Relaxed structures from a DFT study of W at the Σ11 (113)[1-10] symmetric tilt grain boundary in fcc Ir

They can include metastable forms and reference structures, such as a clean host or a free molecule. Learned potentials proposed many of the starting structures, and made any amorphous part.

A slab (Ir153W), relaxed in r2SCAN with the first 21 atoms held:
154
Lattice="9.5158 -4.5086 0 0 9.0173 0 0 0 37.1" pbc="T T F"
Ir 2.036 0.199 17.839
Ir 4.755 0.199 17.839
Ir 7.474 0.199 17.839
Ir 0.677 4.708 17.839
Ir 3.396 4.707 17.839
Ir 6.114 4.707 17.839
Ir 8.833 4.707 17.839
Ir 7.474 -2.278 19.133
Ir 0.677 2.231 19.133
Ir 3.396 2.231 19.133
Ir 6.114 2.231 19.133
Ir 8.833 2.231 19.133
Ir 2.036 6.739 19.133
Ir 4.755 6.739 19.133
Ir 2.036 0.206 20.416
Ir 4.755 0.206 20.416
Ir 7.474 0.206 20.416
Ir 0.677 4.715 20.416
Ir 3.396 4.715 20.416
Ir 6.114 4.715 20.416
Ir 8.833 4.715 20.416
Ir 4.755 -2.2 6.492
Ir 7.474 -2.2 6.492
Ir 0.677 2.308 6.492
Ir 3.395 2.308 6.492
Ir 6.114 2.308 6.492
Ir 8.833 2.308 6.492
Ir 2.036 6.817 6.492
Ir 0.674 -0.178 7.389
Ir 3.393 -0.178 7.389
Ir 6.112 -0.178 7.389
Ir 8.831 -0.178 7.389
Ir 2.034 4.33 7.389
Ir 4.752 4.33 7.389
Ir 7.471 4.33 7.389
Ir 6.114 -2.695 8.665
Ir 8.833 -2.695 8.665
Ir 2.036 1.814 8.665
Ir 4.755 1.814 8.665
Ir 7.473 1.814 8.665
Ir 0.676 6.322 8.665
Ir 3.395 6.322 8.665
Ir 2.037 -0.615 9.792
Ir 4.756 -0.615 9.792
Ir 7.475 -0.615 9.792
Ir 0.678 3.893 9.792
Ir 3.397 3.893 9.792
Ir 6.116 3.893 9.792
Ir 8.835 3.893 9.792
Ir 7.472 -3.075 10.942
Ir 0.676 1.433 10.942
Ir 3.394 1.434 10.942
Ir 6.113 1.433 10.942
Ir 8.832 1.433 10.942
Ir 2.035 5.942 10.942
Ir 4.754 5.942 10.942
Ir 3.395 -1.026 12.098
Ir 6.114 -1.026 12.098
Ir 8.832 -1.026 12.098
Ir 2.035 3.483 12.098
Ir 4.754 3.483 12.097
Ir 7.473 3.483 12.098
Ir 0.676 7.991 12.098
Ir 8.833 -3.483 13.276
Ir 2.036 1.025 13.275
Ir 4.755 1.025 13.276
Ir 7.474 1.025 13.275
Ir 0.677 5.534 13.275
Ir 3.396 5.534 13.275
Ir 6.114 5.534 13.275
Ir 4.755 -1.437 14.425
Ir 7.473 -1.437 14.425
Ir 0.676 3.071 14.425
Ir 3.395 3.071 14.425
Ir 6.114 3.071 14.424
Ir 8.833 3.071 14.425
Ir 2.036 7.58 14.424
Ir 0.676 0.617 15.578
Ir 3.394 0.617 15.578
Ir 6.113 0.618 15.577
Ir 8.832 0.618 15.578
Ir 2.035 5.126 15.578
Ir 4.754 5.127 15.578
Ir 7.473 5.127 15.577
Ir 6.116 -1.841 16.788
Ir 8.834 -1.841 16.787
Ir 2.037 2.667 16.787
Ir 4.756 2.667 16.787
Ir 7.475 2.667 16.788
Ir 0.678 7.176 16.787
Ir 3.396 7.176 16.788
Ir 6.112 -1.837 21.465
Ir 8.834 -1.837 21.47
Ir 2.037 2.671 21.471
Ir 4.755 2.671 21.469
Ir 7.476 2.671 21.466
Ir 0.678 7.182 21.469
Ir 3.394 7.181 21.469
Ir 0.677 0.624 22.692
Ir 3.395 0.624 22.693
Ir 6.115 0.623 22.684
Ir 8.834 0.621 22.686
Ir 2.036 5.133 22.69
Ir 4.756 5.13 22.686
Ir 7.474 5.131 22.685
Ir 4.753 -1.432 23.816
Ir 7.472 -1.432 23.817
Ir 0.677 3.076 23.82
Ir 3.397 3.076 23.821
Ir 6.118 3.076 23.817
Ir 8.836 3.076 23.815
Ir 2.037 7.589 23.821
Ir 8.82 -3.483 24.984
Ir 2.036 1.035 25.019
Ir 4.767 1.025 24.983
Ir 7.474 1.025 24.999
Ir 0.673 5.538 25.002
Ir 3.399 5.537 25.002
Ir 6.113 5.534 24.999
Ir 3.396 -1.013 26.154
Ir 6.112 -1.022 26.154
Ir 8.833 -1.026 26.154
Ir 2.034 3.495 26.154
Ir 4.753 3.483 26.156
Ir 7.473 3.487 26.153
Ir 0.674 8.004 26.154
Ir 7.481 -3.072 27.31
Ir 3.381 1.449 27.35
Ir 6.109 1.436 27.31
Ir 8.823 1.45 27.3
Ir 2.037 5.948 27.296
Ir 4.766 5.958 27.301
Ir 0.692 1.45 27.35
Ir 2.036 -0.645 28.449
Ir 4.749 -0.639 28.448
Ir 7.47 -0.64 28.435
Ir 0.678 3.874 28.432
Ir 3.392 3.873 28.433
Ir 6.119 3.869 28.436
Ir 8.84 3.869 28.448
Ir 0.68 6.358 29.646
Ir 3.391 6.357 29.646
Ir 6.077 -2.633 29.721
Ir 8.833 -2.638 29.694
W 2.037 1.858 29.71
Ir 4.753 1.869 29.692
Ir 7.507 1.877 29.722
Ir 8.847 -0.159 30.619
Ir 0.685 -0.128 30.639
Ir 3.387 -0.13 30.638
Ir 6.126 -0.131 30.61
Ir 2.033 4.295 30.647
Ir 4.741 4.349 30.618
Ir 7.464 4.377 30.611
